Relaxed structures from a DFT study of these cases:
- octylphosphonic acid adsorbed on methylated amorphous SiO2 (a model of SiOCH), with 2.8 Si-CH3 and 1.4 OH per nm²
- the reaction OH* + OctPO3H2 → C8H18O3P* + H2O (OctPO3H2 = octylphosphonic acid) on methylated amorphous SiO2 (a model of SiOCH), with 2.8 Si-CH3 and 1.4 OH per nm²
- the reaction OctPO3H2 → C8H18O3P* + H* (by O-H scission, opening one of the surface's Si-O bonds; OctPO3H2 = octylphosphonic acid) on methylated amorphous SiO2 (a model of SiOCH), with 2.8 Si-CH3 and 1.4 OH per nm²

They can include metastable forms and reference structures, such as a clean host or a free molecule. Learned potentials proposed many of the starting structures, and made any amorphous part.

A slab (C8H40O112Si58), relaxed in r2SCAN+rVV10 with the first 68 atoms held:
218
Lattice="16.9037 0 0 -0.0083 17.1644 0 0 0 35" pbc="T T F"
H 10.616 1.342 6
H 2.16 9.924 6
H 2.668 0.668 6.221
H 15.612 7.37 6.189
H 7.798 8.538 6.236
H 11.116 9.25 6.221
H 7.156 15.953 6.189
H 16.245 17.12 6.236
O 8.445 7.943 6.618
O 16.893 16.526 6.618
O 2.127 1.013 6.933
O 10.575 9.595 6.933
O 16.772 5.327 7.092
O 8.316 13.909 7.092
H 2.018 3.974 7.212
H 10.465 12.556 7.212
Si 10.798 1.415 7.449
Si 15.903 6.655 7.436
Si 2.342 9.997 7.449
Si 7.447 15.237 7.436
O 12.301 2.023 7.743
Si 9.534 8.569 7.654
O 3.845 10.605 7.743
Si 1.078 17.151 7.654
H 5.013 0.811 7.884
H 13.461 9.393 7.884
Si 1.007 4.649 8.027
Si 9.455 13.231 8.027
O 9.667 2.399 8.086
O 14.518 6.223 8.147
O 2.218 8.501 8.092
O 1.211 10.981 8.086
O 6.062 14.805 8.147
O 10.665 17.083 8.092
O 10.306 7.273 8.21
O 1.85 15.855 8.21
O 16.693 7.598 8.481
O 8.237 16.18 8.481
O 14.925 2.126 8.704
O 6.469 10.708 8.704
O 0.375 0.865 8.784
O 1.732 5.891 8.81
O 8.822 9.447 8.784
O 10.179 14.474 8.81
O 10.386 4.781 8.875
O 1.93 13.363 8.875
Si 13.327 1.973 9.001
O 0.263 3.551 8.951
Si 1.32 7.47 8.968
Si 4.871 10.555 9.001
O 8.71 12.133 8.951
Si 9.767 16.052 8.968
Si 16.445 2.143 9.301
Si 9.608 3.451 9.312
Si 10.825 6.255 9.346
Si 7.989 10.725 9.301
Si 1.152 12.034 9.312
Si 2.369 14.837 9.346
O 13.062 0.506 9.647
O 4.605 9.089 9.647
O 8.096 3.811 9.835
O 16.543 12.393 9.835
O 12.956 3.131 10.101
O 4.5 11.713 10.101
O 10.351 2.717 10.562
O 1.894 11.3 10.562
O 10.039 6.651 10.685
O 1.583 15.233 10.685
Si 5.176 0.869 9.331
Si 13.624 9.452 9.331
O 6.309 1.992 9.471
O 14.757 10.574 9.471
O 12.416 6.212 9.663
Si 14.006 6.524 9.67
O 3.96 14.795 9.663
Si 5.55 15.106 9.67
O 14.191 8.088 9.99
O 5.735 16.671 9.99
O 3.826 1.242 10.151
O 12.273 9.823 10.151
O 1.277 7.916 10.516
O 9.725 16.498 10.516
Si 7.003 2.9 10.582
Si 15.451 11.483 10.582
O 14.91 5.77 10.807
O 6.453 14.352 10.808
O 16.466 1.989 10.904
O 8.01 10.571 10.903
Si 13.213 0.1 11.212
Si 4.757 8.682 11.212
O 5.828 3.765 11.294
O 14.276 12.348 11.294
O 2.094 2.512 11.549
O 6.185 8.012 11.474
O 10.541 11.094 11.55
O 14.633 16.595 11.474
O 7.913 1.99 11.583
O 16.36 10.572 11.583
Si 3.273 1.401 11.668
Si 13.146 2.997 11.715
O 3.551 7.751 11.72
Si 11.721 9.983 11.668
Si 4.69 11.578 11.715
O 11.998 16.334 11.72
Si 9.472 2.358 11.918
Si 0.548 2.757 11.933
O 0.136 4.352 11.876
Si 1.016 10.94 11.918
Si 8.995 11.339 11.933
O 8.583 12.934 11.877
Si 15.485 4.879 12.038
Si 1.982 8.094 11.952
Si 7.029 13.46 12.038
Si 10.43 16.676 11.952
O 13.119 1.441 12.097
O 14.617 3.529 12.063
Si 10.068 7.359 12.132
O 4.662 10.023 12.097
O 6.161 12.11 12.063
Si 1.612 15.941 12.132
O 11.204 8.532 12.216
O 2.748 17.115 12.216
O 8.652 8.077 12.335
O 0.196 16.66 12.335
O 10.174 1.027 12.517
O 1.718 9.609 12.517
O 4.443 2.008 12.644
O 12.891 10.59 12.644
O 12.137 3.727 12.743
O 3.681 12.31 12.744
Si 5.174 3.47 12.757
Si 7.124 7.873 12.778
Si 13.622 12.052 12.757
Si 15.571 16.455 12.778
O 9.376 3.662 12.866
O 0.92 12.244 12.867
O 1.407 7.069 13.033
O 9.855 15.651 13.034
O 10.198 6.206 13.264
O 6.858 6.361 13.275
O 1.741 14.788 13.264
O 15.306 14.944 13.277
O 0.382 2.178 13.419
O 4.12 4.548 13.361
O 8.828 10.759 13.419
O 12.568 13.13 13.36
O 15.376 5.488 13.537
O 6.92 14.068 13.538
O 6.464 3.653 13.746
H 0.784 4.749 13.741
O 14.913 12.236 13.745
H 9.228 13.335 13.736
O 15.312 0.459 13.892
O 6.856 9.04 13.892
Si 9.677 4.826 13.957
Si 1.221 13.408 13.957
Si 6.835 5.14 14.345
Si 15.283 13.722 14.345
Si 12.198 3.646 14.41
Si 3.741 12.228 14.411
Si 16.173 1.721 14.504
Si 7.717 10.302 14.504
O 1.027 5.055 14.624
Si 1.621 6.579 14.575
O 9.476 13.636 14.621
Si 10.069 15.16 14.575
H 11.449 1.37 14.71
H 13.205 1.392 14.725
H 2.99 9.952 14.714
H 4.747 9.973 14.719
O 15.326 3.049 14.828
O 6.869 11.629 14.83
O 10.81 4.291 14.949
Si 14.953 4.643 14.907
O 13.333 4.665 14.924
Si 4.092 5.084 14.94
O 8.356 5.063 14.881
O 2.354 12.873 14.949
O 4.877 13.245 14.925
Si 6.497 13.223 14.909
O 16.804 13.645 14.881
Si 12.54 13.664 14.94
O 3.209 6.447 14.953
O 11.656 15.027 14.955
C 12.32 1.931 15.051
C 3.864 10.512 15.051
O 5.639 5.476 15.379
H 16.706 7.971 15.432
O 14.086 14.057 15.38
H 8.251 16.553 15.433
H 9.837 0.134 15.691
C 0.834 7.773 15.725
H 1.379 8.719 15.689
C 9.283 16.354 15.726
H 2.535 3.372 15.781
H 10.981 11.953 15.779
O 16.875 1.263 15.888
O 8.419 9.846 15.889
H 0.196 0.34 16.008
H 8.656 8.925 16.004
H 12.305 1.958 16.144
H 4.23 2.938 16.08
C 3.509 3.76 16.074
H 3.855 10.538 16.143
H 12.676 11.515 16.073
C 11.957 12.339 16.072
C 15.498 5.374 16.496
H 15.27 6.438 16.547
C 7.045 13.954 16.497
H 6.82 15.019 16.549
H 16.555 5.222 16.694
H 8.101 13.798 16.693
H 0.845 7.424 16.758
H 9.293 16.004 16.759
H 3.438 4.138 17.096
H 11.889 12.713 17.096
H 14.922 4.877 17.28
H 6.468 13.458 17.282

A slab (C16H59O115PSi58), relaxed in r2SCAN+rVV10 with the first 68 atoms held:
249
Lattice="16.9037 0 0 -0.0083 17.1644 0 0 0 35" pbc="T T F"
H 10.616 1.342 6
H 2.16 9.924 6
H 2.668 0.668 6.221
H 15.612 7.37 6.189
H 7.798 8.538 6.236
H 11.116 9.25 6.221
H 7.156 15.952 6.189
H 16.246 17.12 6.236
O 8.445 7.943 6.618
O 16.893 16.526 6.618
O 2.127 1.013 6.933
O 10.575 9.595 6.933
O 16.772 5.327 7.092
O 8.316 13.909 7.092
H 2.018 3.974 7.212
H 10.465 12.556 7.212
Si 10.798 1.414 7.449
Si 15.903 6.655 7.436
Si 2.342 9.997 7.449
Si 7.447 15.237 7.436
O 12.301 2.023 7.744
Si 9.534 8.569 7.654
O 3.845 10.606 7.744
Si 1.078 17.151 7.654
H 5.013 0.811 7.884
H 13.46 9.394 7.884
Si 1.007 4.649 8.027
Si 9.455 13.231 8.027
O 9.667 2.399 8.086
O 14.518 6.223 8.148
O 2.218 8.501 8.092
O 1.211 10.981 8.086
O 6.062 14.805 8.148
O 10.665 17.083 8.092
O 10.306 7.273 8.21
O 1.85 15.855 8.21
O 16.693 7.598 8.481
O 8.237 16.18 8.481
O 14.925 2.126 8.704
O 6.469 10.708 8.704
O 0.374 0.865 8.784
O 1.732 5.892 8.81
O 8.822 9.447 8.784
O 10.179 14.474 8.81
O 10.386 4.781 8.875
O 1.93 13.363 8.875
Si 13.327 1.973 9
O 0.263 3.551 8.951
Si 1.32 7.47 8.968
Si 4.871 10.555 9
O 8.71 12.133 8.951
Si 9.767 16.052 8.968
Si 16.445 2.143 9.301
Si 9.608 3.452 9.312
Si 10.824 6.255 9.346
Si 7.989 10.725 9.301
Si 1.152 12.034 9.312
Si 2.368 14.837 9.346
O 13.062 0.506 9.647
O 4.606 9.089 9.647
O 8.096 3.811 9.835
O 16.543 12.393 9.835
O 12.956 3.131 10.101
O 4.5 11.713 10.101
O 10.35 2.717 10.562
O 1.894 11.3 10.562
O 10.039 6.651 10.685
O 1.583 15.233 10.685
Si 5.176 0.867 9.331
Si 13.627 9.447 9.327
O 6.316 1.984 9.464
O 14.771 10.559 9.456
O 12.415 6.212 9.662
Si 14.005 6.521 9.671
O 3.96 14.792 9.661
Si 5.548 15.106 9.669
O 14.186 8.086 9.993
O 5.736 16.669 9.992
O 12.276 9.831 10.141
O 3.826 1.237 10.151
O 1.282 7.917 10.515
O 9.719 16.487 10.522
Si 6.995 2.904 10.574
Si 15.456 11.47 10.568
O 14.909 5.77 10.807
O 6.452 14.349 10.805
O 16.466 1.989 10.904
O 8.02 10.574 10.905
Si 13.211 0.099 11.215
Si 4.757 8.686 11.212
O 5.805 3.769 11.262
O 14.271 12.333 11.266
O 2.091 2.515 11.537
O 6.196 8.037 11.467
O 14.622 16.582 11.493
O 7.902 2.002 11.587
O 16.361 10.565 11.577
O 10.553 11.099 11.553
Si 3.266 1.401 11.666
Si 13.145 2.997 11.716
O 3.558 7.747 11.72
Si 11.727 9.979 11.659
Si 4.692 11.581 11.714
O 11.99 16.336 11.721
Si 9.465 2.365 11.917
Si 0.547 2.761 11.935
O 0.134 4.357 11.87
Si 1.018 10.931 11.915
Si 9.005 11.346 11.931
O 8.588 12.94 11.875
Si 15.485 4.879 12.038
Si 1.987 8.087 11.951
Si 7.03 13.461 12.034
Si 10.424 16.682 11.958
O 13.108 1.442 12.095
O 14.615 3.53 12.062
Si 10.071 7.36 12.13
O 4.653 10.026 12.098
O 6.167 12.107 12.063
Si 1.604 15.938 12.137
O 11.209 8.532 12.207
O 2.737 17.117 12.215
O 8.658 8.084 12.342
O 0.181 16.636 12.35
O 10.161 1.033 12.517
O 1.721 9.602 12.516
O 4.44 2.016 12.635
O 12.909 10.567 12.633
Si 5.161 3.485 12.732
O 12.135 3.73 12.744
Si 13.636 12.03 12.731
O 3.692 12.319 12.746
Si 7.126 7.896 12.777
Si 15.556 16.472 12.809
O 9.373 3.67 12.864
O 0.93 12.231 12.864
O 1.41 7.061 13.029
O 9.86 15.675 13.067
O 10.208 6.211 13.262
O 6.836 6.395 13.282
O 12.571 13.094 13.339
O 1.745 14.773 13.26
O 15.266 14.966 13.333
O 0.394 2.197 13.423
O 4.106 4.549 13.357
O 8.839 10.774 13.421
O 15.372 5.493 13.535
O 6.92 14.075 13.533
O 6.469 3.691 13.693
O 14.926 12.233 13.713
H 9.225 13.343 13.715
H 0.783 4.737 13.76
O 15.291 0.505 13.874
O 6.86 9.067 13.888
Si 9.677 4.834 13.953
Si 1.229 13.396 13.952
Si 6.829 5.159 14.331
Si 15.292 13.708 14.342
Si 12.195 3.649 14.411
Si 3.753 12.228 14.41
Si 16.197 1.723 14.521
Si 7.725 10.321 14.505
O 1.025 5.06 14.637
Si 1.621 6.58 14.573
O 9.492 13.62 14.603
Si 10.101 15.138 14.587
H 11.442 1.374 14.698
H 13.202 1.398 14.743
H 3.016 9.948 14.706
H 4.772 9.978 14.728
O 15.333 3.059 14.822
O 6.877 11.647 14.835
O 10.805 4.295 14.949
Si 14.953 4.643 14.905
O 13.331 4.666 14.926
Si 4.082 5.08 14.938
O 8.352 5.091 14.864
Si 6.499 13.239 14.908
O 4.878 13.256 14.933
Si 12.519 13.587 14.918
O 16.807 13.598 14.877
O 11.693 14.977 14.941
H 6.73 0.298 15.036
O 3.209 6.451 14.951
O 2.357 12.858 14.952
H 5.693 1.685 15.067
C 12.309 1.933 15.054
C 3.884 10.513 15.051
H 8.181 2.277 15.241
O 5.633 5.463 15.377
H 16.71 7.984 15.42
O 14.076 13.946 15.408
C 6.392 1.116 15.685
H 2.546 3.329 15.747
C 0.837 7.786 15.715
H 1.386 8.73 15.673
H 8.357 16.499 15.654
H 9.966 0.055 15.807
O 0.035 1.215 15.844
H 10.941 11.893 15.751
H 4.669 16.122 15.782
C 9.405 16.278 15.838
O 8.427 9.86 15.888
H 3.697 0.393 16
H 8.659 8.937 16.001
H 12.631 11.429 16.034
C 11.923 12.262 16.042
C 7.56 2.001 16.094
H 12.273 1.963 16.145
C 3.485 3.769 16.08
H 3.864 10.54 16.144
H 16.687 0.322 16.184
H 4.236 2.979 16.159
C 15.492 5.391 16.491
H 15.268 6.457 16.531
C 7.049 13.982 16.489
H 6.839 15.051 16.525
C 4.408 16.903 16.509
H 7.203 2.926 16.556
H 2.65 14.77 16.627
H 16.547 5.236 16.694
H 0.846 7.444 16.75
H 8.103 13.815 16.692
O 16.137 16.018 16.651
H 8.196 1.499 16.826
H 9.505 15.87 16.844
C 5.654 0.54 16.881
H 1.751 16.244 16.931
H 3.337 4.177 17.082
H 11.863 12.63 17.069
H 14.398 14.223 17.072
H 14.91 4.904 17.278
H 6.461 13.506 17.278
C 2.454 15.538 17.383
H 0.589 13.489 17.496
H 6.333 17.075 17.463
H 5.365 1.355 17.557
C 3.744 16.266 17.72
P 16.041 15.269 17.927
O 14.734 14.381 17.983
H 4.449 15.569 18.194
C 0.496 14.184 18.336
H 3.537 17.043 18.467
C 1.828 14.889 18.611
H 2.524 14.147 19.017
H 15.397 16.96 19.097
H 0.168 13.604 19.203
O 15.958 16.187 19.225
H 1.686 15.638 19.396

A slab (C16H59O115PSi58), relaxed in r2SCAN+rVV10 with the first 68 atoms held:
249
Lattice="16.9037 0 0 -0.0083 17.1644 0 0 0 35" pbc="T T F"
H 10.616 1.342 6
H 2.16 9.924 6
H 2.668 0.668 6.221
H 15.612 7.37 6.189
H 7.798 8.538 6.236
H 11.116 9.25 6.221
H 7.156 15.952 6.189
H 16.246 17.12 6.236
O 8.445 7.943 6.618
O 16.893 16.526 6.618
O 2.127 1.013 6.933
O 10.575 9.595 6.933
O 16.772 5.327 7.092
O 8.316 13.909 7.092
H 2.018 3.974 7.212
H 10.465 12.556 7.212
Si 10.798 1.414 7.449
Si 15.903 6.655 7.436
Si 2.342 9.997 7.449
Si 7.447 15.237 7.436
O 12.301 2.023 7.744
Si 9.534 8.569 7.654
O 3.845 10.606 7.744
Si 1.078 17.151 7.654
H 5.013 0.811 7.884
H 13.46 9.394 7.884
Si 1.007 4.649 8.027
Si 9.455 13.231 8.027
O 9.667 2.399 8.086
O 14.518 6.223 8.148
O 2.218 8.501 8.092
O 1.211 10.981 8.086
O 6.062 14.805 8.148
O 10.665 17.083 8.092
O 10.306 7.273 8.21
O 1.85 15.855 8.21
O 16.693 7.598 8.481
O 8.237 16.18 8.481
O 14.925 2.126 8.704
O 6.469 10.708 8.704
O 0.374 0.865 8.784
O 1.732 5.892 8.81
O 8.822 9.447 8.784
O 10.179 14.474 8.81
O 10.386 4.781 8.875
O 1.93 13.363 8.875
Si 13.327 1.973 9
O 0.263 3.551 8.951
Si 1.32 7.47 8.968
Si 4.871 10.555 9
O 8.71 12.133 8.951
Si 9.767 16.052 8.968
Si 16.445 2.143 9.301
Si 9.608 3.452 9.312
Si 10.824 6.255 9.346
Si 7.989 10.725 9.301
Si 1.152 12.034 9.312
Si 2.368 14.837 9.346
O 13.062 0.506 9.647
O 4.606 9.089 9.647
O 8.096 3.811 9.835
O 16.543 12.393 9.835
O 12.956 3.131 10.101
O 4.5 11.713 10.101
O 10.35 2.717 10.562
O 1.894 11.3 10.562
O 10.039 6.651 10.685
O 1.583 15.233 10.685
Si 5.176 0.868 9.331
Si 13.625 9.454 9.333
O 6.314 1.985 9.469
O 14.751 10.582 9.479
O 12.416 6.214 9.661
Si 14.003 6.529 9.666
O 3.959 14.793 9.662
Si 5.55 15.103 9.673
O 14.199 8.09 9.987
O 5.729 16.669 9.993
O 3.823 1.248 10.146
O 12.275 9.813 10.158
O 1.273 7.914 10.516
O 9.726 16.501 10.514
Si 7.005 2.897 10.579
Si 15.448 11.489 10.59
O 14.907 5.769 10.8
O 6.447 14.351 10.818
O 16.464 1.992 10.905
O 8.014 10.57 10.902
Si 13.213 0.096 11.21
Si 4.759 8.68 11.215
O 5.825 3.763 11.282
O 14.277 12.352 11.312
O 6.179 8.006 11.506
O 10.551 11.099 11.534
O 14.637 16.599 11.472
O 7.914 1.988 11.581
O 2.086 2.507 11.56
O 16.361 10.579 11.589
Si 3.272 1.4 11.664
Si 13.15 2.992 11.71
O 3.547 7.751 11.716
Si 11.721 9.978 11.674
Si 4.696 11.578 11.715
O 12.001 16.328 11.718
Si 9.474 2.352 11.921
Si 0.542 2.762 11.936
O 0.133 4.359 11.878
Si 1.018 10.942 11.92
Si 9.006 11.346 11.92
O 8.591 12.94 11.855
Si 10.432 16.673 11.948
Si 15.481 4.881 12.027
Si 1.981 8.095 11.951
Si 7.037 13.454 12.04
O 13.117 1.438 12.098
O 14.62 3.526 12.06
Si 10.061 7.353 12.136
O 4.657 10.023 12.096
O 6.17 12.102 12.067
Si 1.616 15.942 12.13
O 11.194 8.532 12.221
O 2.755 17.112 12.212
O 8.643 8.064 12.343
O 0.205 16.675 12.338
O 10.183 1.023 12.516
O 1.717 9.609 12.517
O 4.441 2.007 12.637
O 12.889 10.59 12.65
Si 5.166 3.471 12.742
O 12.147 3.73 12.741
O 3.692 12.316 12.744
Si 7.122 7.873 12.812
Si 13.622 12.048 12.776
Si 15.579 16.459 12.773
O 9.39 3.629 12.899
O 0.931 12.245 12.871
O 1.405 7.073 13.036
O 9.846 15.652 13.027
O 10.191 6.162 13.22
O 4.108 4.553 13.333
O 6.843 6.368 13.329
O 1.747 14.793 13.263
O 15.33 14.943 13.262
O 0.358 2.202 13.429
O 8.848 10.779 13.407
O 12.569 13.121 13.393
O 15.347 5.498 13.523
O 6.946 14.042 13.549
O 6.448 3.644 13.738
H 0.763 4.769 13.731
O 14.919 12.24 13.759
H 9.258 13.331 13.758
O 15.305 0.464 13.888
O 6.871 9.058 13.909
Si 9.656 4.828 13.967
Si 1.237 13.41 13.959
Si 15.301 13.729 14.342
Si 12.187 3.65 14.398
Si 6.816 5.122 14.367
Si 3.757 12.22 14.41
Si 16.144 1.737 14.502
Si 7.778 10.288 14.521
O 0.955 5.081 14.626
Si 1.602 6.586 14.58
O 9.509 13.648 14.635
Si 10.084 15.179 14.569
H 13.172 1.385 14.697
H 3.011 9.935 14.677
H 4.768 9.975 14.726
H 11.417 1.407 14.774
O 15.277 3.062 14.82
O 13.307 4.708 14.924
Si 14.946 4.663 14.897
Si 4.062 5.049 14.924
O 8.335 5.003 14.894
O 6.927 11.609 14.885
O 2.376 12.882 14.949
O 4.91 13.212 14.934
Si 6.53 13.198 14.925
O 16.82 13.65 14.883
O 11.681 15.081 14.921
O 10.821 4.325 14.952
O 3.184 6.415 14.961
C 3.87 10.501 15.039
Si 12.558 13.713 14.952
C 12.319 1.949 15.065
H 12.507 6.368 15.258
O 5.604 5.418 15.399
O 12.385 7.329 15.39
H 16.72 8.028 15.429
O 14.111 14.095 15.373
H 8.266 16.568 15.448
H 9.853 0.147 15.705
H 2.393 3.447 15.743
C 0.837 7.792 15.733
H 1.414 8.718 15.721
C 9.3 16.365 15.73
O 9.826 7.464 15.83
H 8.855 8.83 15.838
O 8.568 9.78 15.834
O 16.83 1.298 15.9
H 4.033 2.795 15.85
H 10.95 12.145 15.928
H 0.151 0.376 16.033
C 3.425 3.692 15.989
H 6.071 0.512 16.086
H 3.836 10.521 16.131
H 12.359 1.988 16.156
H 10.626 9.84 16.202
H 12.622 11.602 16.18
C 11.962 12.471 16.163
P 11.193 7.787 16.316
O 11.45 9.349 16.375
C 15.456 5.413 16.49
H 15.243 6.483 16.502
C 7.067 13.963 16.499
H 6.86 15.033 16.511
H 8.075 1.991 16.66
H 16.504 5.251 16.723
H 8.119 13.797 16.712
H 0.821 7.427 16.761
H 9.313 16.008 16.761
H 3.479 3.964 17.046
C 5.777 0.575 17.138
H 4.693 0.453 17.187
H 5.748 2.726 17.229
H 10.01 3.427 17.16
H 11.962 12.905 17.166
H 14.847 4.945 17.268
H 11.824 5.129 17.272
H 6.472 13.503 17.292
H 9.344 5.779 17.426
H 7.6 4.234 17.579
C 7.734 2.108 17.696
H 6.22 16.893 17.663
C 6.227 1.892 17.75
C 11.565 7.171 17.963
C 9.621 3.784 18.119
C 11.369 5.656 18.119
C 8.127 3.491 18.19
C 9.896 5.277 18.225
H 12.594 7.474 18.177
H 8.247 1.331 18.278
H 10.918 7.711 18.662
H 5.889 1.953 18.791
H 10.155 3.232 18.902
H 11.909 5.321 19.01
H 7.769 3.635 19.216
H 9.496 5.664 19.17

A slab (C16H59O115PSi58), relaxed in r2SCAN+rVV10 with the first 68 atoms held:
249
Lattice="16.9037 0 0 -0.0083 17.1644 0 0 0 35" pbc="T T F"
H 10.616 1.342 6
H 2.16 9.924 6
H 2.668 0.668 6.221
H 15.612 7.37 6.189
H 7.798 8.538 6.236
H 11.116 9.25 6.221
H 7.156 15.952 6.189
H 16.246 17.12 6.236
O 8.445 7.943 6.618
O 16.893 16.526 6.618
O 2.127 1.013 6.933
O 10.575 9.595 6.933
O 16.772 5.327 7.092
O 8.316 13.909 7.092
H 2.018 3.974 7.212
H 10.465 12.556 7.212
Si 10.798 1.414 7.449
Si 15.903 6.655 7.436
Si 2.342 9.997 7.449
Si 7.447 15.237 7.436
O 12.301 2.023 7.744
Si 9.534 8.569 7.654
O 3.845 10.606 7.744
Si 1.078 17.151 7.654
H 5.013 0.811 7.884
H 13.46 9.394 7.884
Si 1.007 4.649 8.027
Si 9.455 13.231 8.027
O 9.667 2.399 8.086
O 14.518 6.223 8.148
O 2.218 8.501 8.092
O 1.211 10.981 8.086
O 6.062 14.805 8.148
O 10.665 17.083 8.092
O 10.306 7.273 8.21
O 1.85 15.855 8.21
O 16.693 7.598 8.481
O 8.237 16.18 8.481
O 14.925 2.126 8.704
O 6.469 10.708 8.704
O 0.374 0.865 8.784
O 1.732 5.892 8.81
O 8.822 9.447 8.784
O 10.179 14.474 8.81
O 10.386 4.781 8.875
O 1.93 13.363 8.875
Si 13.327 1.973 9
O 0.263 3.551 8.951
Si 1.32 7.47 8.968
Si 4.871 10.555 9
O 8.71 12.133 8.951
Si 9.767 16.052 8.968
Si 16.445 2.143 9.301
Si 9.608 3.452 9.312
Si 10.824 6.255 9.346
Si 7.989 10.725 9.301
Si 1.152 12.034 9.312
Si 2.368 14.837 9.346
O 13.062 0.506 9.647
O 4.606 9.089 9.647
O 8.096 3.811 9.835
O 16.543 12.393 9.835
O 12.956 3.131 10.101
O 4.5 11.713 10.101
O 10.35 2.717 10.562
O 1.894 11.3 10.562
O 10.039 6.651 10.685
O 1.583 15.233 10.685
Si 5.176 0.868 9.328
Si 13.619 9.45 9.33
O 6.319 1.981 9.458
O 14.747 10.576 9.474
O 12.416 6.212 9.663
Si 14.006 6.524 9.671
O 3.959 14.794 9.661
Si 5.548 15.107 9.668
O 14.189 8.089 9.991
O 5.73 16.671 9.992
O 3.822 1.242 10.143
O 12.259 9.814 10.139
O 1.278 7.901 10.524
O 9.723 16.497 10.515
Si 7.003 2.895 10.57
Si 15.447 11.486 10.58
O 14.911 5.772 10.81
O 6.456 14.356 10.8
O 16.467 1.989 10.903
O 7.998 10.573 10.904
Si 13.209 0.101 11.213
Si 4.759 8.693 11.218
O 5.817 3.76 11.262
O 14.276 12.363 11.283
O 6.185 8.028 11.506
O 10.525 11.095 11.53
O 14.628 16.595 11.475
O 7.91 1.99 11.579
O 2.095 2.508 11.552
O 16.355 10.574 11.581
Si 3.274 1.395 11.662
Si 13.147 2.997 11.715
O 3.554 7.759 11.723
Si 11.704 9.986 11.653
Si 4.685 11.59 11.715
O 11.996 16.332 11.721
Si 9.47 2.353 11.917
Si 0.549 2.753 11.935
O 0.139 4.35 11.881
Si 1.011 10.942 11.917
Si 8.984 11.346 11.93
O 8.578 12.941 11.874
Si 15.487 4.875 12.037
Si 1.986 8.095 11.958
Si 7.026 13.472 12.035
Si 10.427 16.672 11.952
O 13.113 1.442 12.098
O 14.621 3.525 12.057
Si 10.062 7.357 12.134
O 4.655 10.035 12.099
O 6.155 12.123 12.066
Si 1.606 15.942 12.13
O 11.195 8.538 12.216
O 2.747 17.111 12.212
O 0.191 16.666 12.324
O 8.646 8.072 12.351
O 10.17 1.023 12.517
O 1.71 9.61 12.516
O 4.453 1.996 12.629
O 12.872 10.612 12.617
Si 5.176 3.463 12.728
O 12.149 3.737 12.748
Si 13.608 12.071 12.738
O 3.673 12.332 12.732
Si 7.12 7.889 12.814
Si 15.57 16.452 12.775
O 9.388 3.653 12.869
O 0.912 12.244 12.865
O 9.851 15.646 13.031
O 1.438 7.081 13.067
O 4.124 4.538 13.335
O 10.193 6.201 13.264
O 6.835 6.387 13.333
O 12.557 13.156 13.334
O 1.72 14.793 13.266
O 15.311 14.938 13.269
O 0.38 2.17 13.419
O 8.829 10.774 13.42
O 15.379 5.479 13.54
O 6.917 14.098 13.526
O 6.477 3.648 13.702
H 0.786 4.759 13.711
O 14.891 12.236 13.74
H 9.22 13.329 13.747
O 15.313 0.449 13.895
O 6.873 9.061 13.928
Si 9.677 4.82 13.957
Si 1.207 13.409 13.957
Si 6.827 5.119 14.348
Si 15.271 13.719 14.341
Si 12.204 3.653 14.415
Si 3.737 12.256 14.401
Si 16.17 1.713 14.504
H 13.574 9.31 14.493
Si 7.716 10.346 14.519
O 1.045 5.034 14.602
Si 1.648 6.55 14.593
O 9.457 13.641 14.63
Si 10.053 15.163 14.576
H 11.442 1.383 14.714
H 13.199 1.394 14.723
H 2.995 9.986 14.696
H 4.755 10.007 14.726
O 15.309 3.035 14.815
H 14.387 7.785 14.79
O 6.849 11.667 14.808
Si 14.96 4.632 14.911
O 13.34 4.671 14.938
Si 4.088 4.974 14.947
O 8.351 5.036 14.876
O 2.346 12.888 14.947
O 4.863 13.292 14.905
Si 6.482 13.261 14.898
O 16.789 13.631 14.883
Si 12.527 13.669 14.922
O 10.816 4.302 14.954
O 3.242 6.381 14.982
C 3.866 10.546 15.042
O 11.639 15.027 14.96
C 12.319 1.937 15.054
C 14.117 8.741 15.249
H 11.452 8.391 15.341
O 5.626 5.383 15.397
O 14.071 14.063 15.369
H 8.242 16.576 15.418
H 15.037 9.288 15.47
H 2.527 3.197 15.596
H 16.802 7.966 15.559
H 9.835 0.142 15.684
H 10.979 11.929 15.73
C 9.27 16.367 15.718
C 0.929 7.72 15.808
H 1.509 8.646 15.813
O 16.865 1.277 15.897
H 4.217 2.772 15.93
H 12.098 6.843 15.852
O 8.416 9.961 15.923
H 0.25 0.372 16.014
C 3.479 3.579 15.963
H 8.794 9.084 16.04
H 12.683 11.49 15.968
C 11.959 12.308 16.019
H 12.307 1.962 16.146
H 9.291 7.419 16.111
H 3.844 10.564 16.133
H 3.964 7.519 16.182
C 11.927 7.872 16.186
C 15.544 5.337 16.498
H 15.409 6.416 16.54
C 13.26 8.546 16.49
C 7.023 13.986 16.491
H 6.803 15.052 16.545
H 16.584 5.096 16.701
H 8.077 13.823 16.697
H 0.961 7.306 16.818
H 6.944 7.475 16.773
H 9.27 16.021 16.752
O 4.292 8.074 16.921
H 3.374 3.899 16.999
H 13.066 9.519 16.957
H 9.818 6.092 17.078
C 9.658 7.174 17.123
H 11.912 12.638 17.059
H 13.798 7.959 17.243
H 14.925 4.894 17.282
H 6.436 13.492 17.269
C 10.977 7.895 17.376
H 10.772 8.941 17.637
H 7.142 5.975 17.66
C 7.187 7.062 17.759
O 3.991 5.842 18.151
C 8.588 7.512 18.157
P 4.449 7.238 18.26
H 11.467 7.456 18.253
H 8.573 8.597 18.312
C 6.14 7.54 18.764
H 6.228 8.622 18.917
H 8.863 7.072 19.122
O 3.646 8.089 19.356
H 2.805 7.668 19.561
H 6.277 7.066 19.739
